Relaxed surfaces of Tm2OS2 (P21/c)

Miller indices refer to the conventional cell with roughly a = 8.2 Å, b = 6.8 Å, c = 6.8 Å, beta = 99.5°. A slab's termination, or an adsorbate's site, needn't be the most stable one. Unless it was free, the lattice is the bulk crystal's, which may come from another functional.

A (10-2) slab (16 O, 32 S and 32 Tm atoms), relaxed in r2SCAN+rVV10:
80
Lattice="6.7373 0 0 0 16.4512 0 0 0 28.5076" pbc="T T F"
S 4.228 6.867 7.729
S 5.878 15.093 7.729
Tm 6.242 5.354 8.465
O 0.506 7.183 8.535
Tm 3.864 13.58 8.465
O 2.863 15.409 8.535
S 5.018 2.963 8.984
S 5.088 11.189 8.984
Tm 4.414 0.333 9.155
S 1.781 4.211 9.221
Tm 5.692 8.558 9.155
S 1.588 12.436 9.221
Tm 2.356 7.054 9.561
Tm 1.013 15.28 9.561
O 6.192 0.314 10.41
O 3.914 8.54 10.41
Tm 0.296 2.352 10.635
Tm 3.072 10.577 10.635
S 2.475 0.726 11.043
S 5.822 5.786 11.031
S 0.893 8.952 11.043
S 4.284 14.011 11.031
Tm 3.611 4.198 11.213
Tm 6.495 12.424 11.213
O 2.777 6.21 11.535
O 0.592 14.436 11.535
Tm 4.329 7.616 12.365
Tm 5.776 15.841 12.365
S 5.178 2.328 12.554
S 4.928 10.553 12.554
S 1.507 3.528 12.711
S 1.861 11.754 12.711
Tm 1.024 6.308 12.89
Tm 2.345 14.534 12.89
O 6.156 7.693 13.618
O 3.95 15.919 13.618
Tm 2.979 1.437 13.785
Tm 0.389 9.663 13.785
S 4.22 5.135 14.229
S 5.886 13.36 14.229
S 2.517 8.071 14.279
S 0.852 16.297 14.279
Tm 6.348 3.543 14.723
Tm 3.758 11.769 14.723
O 0.581 5.513 14.89
O 2.787 13.738 14.89
Tm 5.714 6.898 15.618
Tm 4.392 15.123 15.618
S 4.876 1.452 15.797
S 5.23 9.678 15.797
S 1.809 2.652 15.953
S 1.56 10.878 15.953
Tm 2.408 5.59 16.143
Tm 0.961 13.816 16.143
O 3.96 6.995 16.972
O 6.146 15.221 16.972
Tm 0.242 0.782 17.294
Tm 3.126 9.007 17.294
S 5.844 4.254 17.465
S 0.915 7.42 17.476
S 4.262 12.48 17.465
S 2.453 15.646 17.476
Tm 3.665 2.628 17.872
Tm 6.441 10.854 17.872
O 2.823 4.666 18.098
O 0.545 12.892 18.098
Tm 4.382 6.151 18.946
Tm 5.724 14.377 18.946
S 5.149 0.769 19.287
S 4.957 8.995 19.287
Tm 1.045 4.648 19.352
Tm 2.324 12.873 19.352
S 1.65 2.017 19.524
S 1.719 10.242 19.524
O 6.232 6.022 19.973
Tm 0.495 7.852 20.042
O 3.874 14.248 19.973
Tm 2.874 16.077 20.042
S 2.51 6.338 20.778
S 0.859 14.564 20.778

A (011) slab (12 O, 24 S and 24 Tm atoms), relaxed in r2SCAN+rVV10:
60
Lattice="8.1012 0 0 1.1462 9.4522 0 0 0 28.9962" pbc="T T F"
S 6.79 6.006 7.6
S 0.789 0.292 8.418
S 3.346 6.343 8.379
Tm 8.892 7.383 8.397
Tm 5.364 8.162 8.524
S 4.198 1.354 8.572
O 6.774 3.054 8.799
Tm 4.982 4.092 8.781
O 7.3 8.431 9.461
Tm 6.734 1.134 9.747
Tm 8.229 4.135 9.831
O 0.763 6.239 10.158
Tm 2.092 1.151 10.565
S 2.92 3.741 10.551
O 8.311 2.257 10.899
S 4.62 8.229 10.998
S 6.064 4.854 11.166
Tm 2.692 6.359 11.164
Tm 7.317 7.302 11.351
S 1.445 8.634 12.029
S 5.579 1.176 12.295
Tm 7.782 2.592 12.995
Tm 4.306 3.473 13.025
S 0.812 5.073 13.078
S 2.332 1.652 13.272
O 6.741 7.63 13.427
S 4.039 6.087 13.56
Tm 4.871 8.762 13.614
O 6.178 3.659 14.146
Tm 8.347 8.806 14.447
Tm 6.709 5.753 14.55
O 7.732 1.447 14.85
Tm 2.084 5.797 15.382
S 2.916 8.471 15.437
O 8.315 6.929 15.57
S 3.476 3.454 15.725
S 4.997 0.034 15.919
Tm 1.503 1.633 15.971
Tm 6.128 2.514 16.002
S 8.331 3.93 16.701
S 5.511 5.924 16.967
Tm 7.739 7.257 17.645
S 7.846 0.252 17.83
Tm 4.263 8.199 17.832
S 2.335 6.329 17.998
O 5.599 2.85 18.097
S 2.888 1.365 18.445
Tm 3.717 3.955 18.432
O 6.192 8.319 18.839
Tm 5.681 0.972 19.165
Tm 7.176 3.973 19.249
O 7.756 6.128 19.535
Tm 0.827 1.014 20.215
O 7.136 2.052 20.197
S 1.611 3.753 20.424
Tm 1.591 6.397 20.472
S 5.02 4.814 20.578
Tm 6.164 7.176 20.599
S 3.609 8.215 20.617
S 8.266 8.553 21.396

A (001) slab (8 O, 16 S and 16 Tm atoms), relaxed in r2SCAN+rVV10:
40
Lattice="6.7373 0 0 0 8.1012 0 0 0 28.1527" pbc="T T F"
S 5.372 3.882 7.653
S 4.153 7.455 8.005
O 0.51 7.977 8.528
Tm 5.756 1.416 8.721
Tm 6.191 6.207 9.016
Tm 3.274 3.86 9.193
Tm 2.309 0.262 9.615
O 3.933 1.954 9.813
S 0.975 2.556 10.234
S 1.798 5.767 10.404
S 4.875 4.661 11.024
S 5.841 7.885 11.319
O 2.763 0.349 11.785
Tm 4.319 1.931 11.969
Tm 0.395 4.339 12.372
Tm 3.703 6.615 12.432
Tm 0.968 0.899 12.916
O 6.151 2.497 13.07
S 2.485 3.097 13.574
S 1.485 6.333 13.855
S 5.252 5.207 14.298
S 4.253 0.341 14.579
O 0.586 0.941 15.082
Tm 5.769 2.539 15.237
Tm 3.035 4.925 15.721
Tm 6.342 7.201 15.781
Tm 2.418 1.507 16.183
O 3.974 3.09 16.368
S 0.897 3.654 16.834
S 1.863 6.879 17.129
S 4.939 5.772 17.748
S 5.763 0.882 17.919
O 2.805 1.485 18.34
Tm 4.428 3.177 18.538
Tm 3.463 7.68 18.96
Tm 0.546 5.333 19.136
Tm 0.982 2.022 19.432
O 6.228 3.563 19.625
S 2.584 4.085 20.148
S 1.365 7.658 20.499

A (11-1) slab (12 O, 24 S and 24 Tm atoms), relaxed in r2SCAN+rVV10:
60
Lattice="9.5214 0 0 3.779 8.8343 0 0 0 27.9643" pbc="T T F"
S 9.131 3.677 7.676
Tm 2.014 2.817 8.182
S 10.331 7.226 8.209
S 3.755 0.923 8.393
S 5.428 6.315 8.483
Tm 8.224 5.82 8.965
O 6.709 1.902 9.313
Tm 5.411 3.546 9.449
O 3.198 4.036 9.365
Tm 2.85 6.197 9.52
O 1.258 2.024 9.916
Tm 8.578 2.565 10.048
Tm 5.651 8.678 9.99
Tm 5.98 0.148 10.121
O 7.266 4.342 10.241
S 12.533 8.646 10.52
S 10.28 5.208 10.954
S 7.643 7.41 11.073
Tm 2.407 3.168 11.455
S 4.96 2.432 11.796
S 4.35 5.783 11.899
Tm 6.955 4.956 12.298
S 1.858 0.683 12.61
S 8.652 2.888 12.81
S 10.277 8.413 12.857
Tm 3.424 7.994 13.197
O 2.133 3.803 13.517
Tm 10.273 5.579 13.608
Tm 7.738 8.196 13.735
O 8.142 6.03 13.778
Tm 6.512 2.001 14.23
O 6.108 4.166 14.187
Tm 3.977 4.617 14.357
O 12.116 6.393 14.448
Tm 1.304 2.202 14.767
S 3.973 1.783 15.108
S 5.598 7.309 15.154
S 8.612 0.679 15.355
Tm 7.294 5.24 15.667
S 9.9 4.414 16.065
S 9.29 7.765 16.169
Tm 11.843 7.028 16.509
S 6.606 2.787 16.892
S 3.97 4.988 17.01
S 1.717 1.55 17.445
O 6.983 5.854 17.723
Tm 4.491 1.214 17.843
Tm 5.671 7.631 17.916
Tm 8.599 1.518 17.974
O 12.992 8.173 18.048
Tm 1.878 3.999 18.445
Tm 8.839 6.65 18.515
O 11.052 6.161 18.6
O 7.54 8.294 18.652
Tm 6.025 4.376 18.999
S 8.822 3.881 19.481
S 6.716 0.439 19.571
S 3.919 2.97 19.756
Tm 12.236 7.379 19.783
S 5.118 6.519 20.289

A (100) slab (8 O, 16 S and 16 Tm atoms), relaxed in r2SCAN+rVV10:
40
Lattice="6.7281 0 0 0 6.7373 0 0 0 30.0517" pbc="T T F"
S 2.989 1.024 7.697
S 6.353 2.345 7.697
Tm 0.684 0.029 8.273
Tm 4.048 3.34 8.273
S 1.837 4.462 9.489
S 5.201 5.644 9.489
O 1.091 0.702 10.174
O 4.455 2.667 10.174
Tm 3.341 0.792 10.392
Tm 6.705 2.576 10.392
Tm 4.022 4.297 11.649
Tm 0.657 5.809 11.649
O 6.188 4.005 11.978
O 2.824 6.101 11.978
S 5.582 0.905 12.442
S 2.218 2.463 12.442
Tm 3.18 0.369 13.907
Tm 6.544 3 13.907
S 4.545 4.86 14.424
S 1.181 5.246 14.424
S 1.406 1.491 15.627
S 4.77 1.878 15.627
Tm 2.772 3.738 16.145
Tm 6.136 6.368 16.145
S 0.37 4.274 17.609
S 3.734 5.832 17.609
O 6.492 0.637 18.074
O 3.128 2.732 18.074
Tm 1.93 0.929 18.403
Tm 5.294 2.44 18.403
Tm 2.611 4.161 19.659
Tm 5.975 5.945 19.659
O 4.861 4.071 19.878
O 1.497 6.035 19.878
S 4.115 1.093 20.563
S 0.751 2.275 20.563
Tm 5.267 3.397 21.778
Tm 1.903 6.709 21.778
S 2.963 4.392 22.355
S 6.327 5.714 22.355

A (10-2) slab (24 O, 48 S and 48 Tm atoms), relaxed in r2SCAN+rVV10 with the first 40 atoms held:
120
Lattice="6.7373 0 0 0 16.4512 0 0 0 35.037" pbc="T T F"
S 2.49 8.081 14.328
S 0.879 16.307 14.328
Tm 6.378 3.518 14.711
Tm 3.728 11.744 14.711
O 0.585 5.498 14.854
O 2.783 13.723 14.854
Tm 5.752 6.872 15.646
Tm 4.354 15.098 15.646
S 4.864 1.471 15.838
S 5.242 9.697 15.838
S 1.874 2.698 15.934
S 1.495 10.923 15.934
Tm 2.383 5.522 16.126
Tm 0.985 13.748 16.126
O 3.954 6.897 16.918
O 6.152 15.122 16.918
Tm 0.359 0.651 17.062
Tm 3.009 8.876 17.062
S 5.859 4.313 17.444
S 4.247 12.539 17.444
S 0.879 7.27 17.593
S 2.49 15.496 17.593
Tm 3.728 2.707 17.975
Tm 6.378 10.932 17.975
O 2.783 4.686 18.119
O 0.585 12.912 18.119
Tm 4.354 6.061 18.911
Tm 5.752 14.286 18.911
S 5.242 0.66 19.103
S 4.864 8.885 19.103
S 1.495 1.887 19.199
S 1.874 10.112 19.199
Tm 0.985 4.711 19.391
Tm 2.383 12.936 19.391
O 6.152 6.085 20.183
O 3.954 14.311 20.183
Tm 0.359 8.065 20.326
Tm 3.009 16.29 20.326
S 4.247 3.502 20.709
S 5.859 11.727 20.709
S 4.233 6.866 7.735
S 5.873 15.092 7.735
Tm 6.249 5.352 8.465
O 0.511 7.182 8.54
Tm 3.857 13.578 8.465
O 2.858 15.407 8.54
S 5.023 2.959 8.999
S 5.083 11.185 8.999
Tm 4.414 0.322 9.175
S 1.79 4.217 9.233
Tm 5.692 8.548 9.175
S 1.578 12.443 9.233
Tm 2.36 7.046 9.568
Tm 1.009 15.272 9.568
O 6.196 0.304 10.421
O 3.91 8.529 10.421
Tm 0.31 2.339 10.63
Tm 3.058 10.565 10.63
S 5.816 5.809 11.025
S 4.29 14.034 11.025
S 2.475 0.705 11.063
S 0.894 8.931 11.063
Tm 3.624 4.212 11.24
Tm 6.482 12.437 11.24
O 2.772 6.22 11.554
O 0.597 14.446 11.554
Tm 4.322 7.616 12.392
Tm 5.784 15.841 12.392
S 5.202 2.311 12.553
S 4.904 10.537 12.553
S 1.512 3.523 12.696
S 1.857 11.749 12.696
Tm 1.003 6.316 12.878
Tm 2.365 14.542 12.878
O 6.148 7.7 13.636
O 3.958 15.925 13.636
Tm 3.015 1.456 13.792
Tm 0.354 9.681 13.792
S 4.24 5.129 14.197
S 5.866 13.355 14.197
S 2.497 6.454 20.84
S 0.872 14.679 20.84
Tm 6.383 1.902 21.245
Tm 3.722 10.127 21.245
O 0.589 3.883 21.401
O 2.779 12.109 21.401
Tm 5.734 5.267 22.159
Tm 4.372 13.493 22.159
S 5.225 8.06 22.341
S 4.88 16.285 22.341
S 1.833 1.046 22.484
S 1.535 9.272 22.484
Tm 2.415 3.967 22.645
Tm 0.954 12.193 22.645
O 3.965 5.363 23.483
O 6.14 13.589 23.483
Tm 3.113 7.371 23.797
Tm 0.256 15.597 23.797
S 5.843 2.652 23.974
S 0.921 5.775 24.012
S 4.263 10.878 23.974
S 2.447 14 24.012
Tm 3.679 1.018 24.407
Tm 6.427 9.244 24.407
O 2.827 3.054 24.616
O 0.541 11.279 24.616
Tm 4.377 4.537 25.469
Tm 5.729 12.762 25.469
S 4.947 7.366 25.804
S 5.159 15.591 25.804
Tm 1.045 3.035 25.863
Tm 2.324 11.261 25.863
S 1.654 0.398 26.038
S 1.714 8.624 26.038
O 6.226 4.401 26.497
O 3.88 12.627 26.497
Tm 0.488 6.231 26.572
Tm 2.88 14.457 26.572
S 2.504 4.717 27.302
S 0.864 12.943 27.302
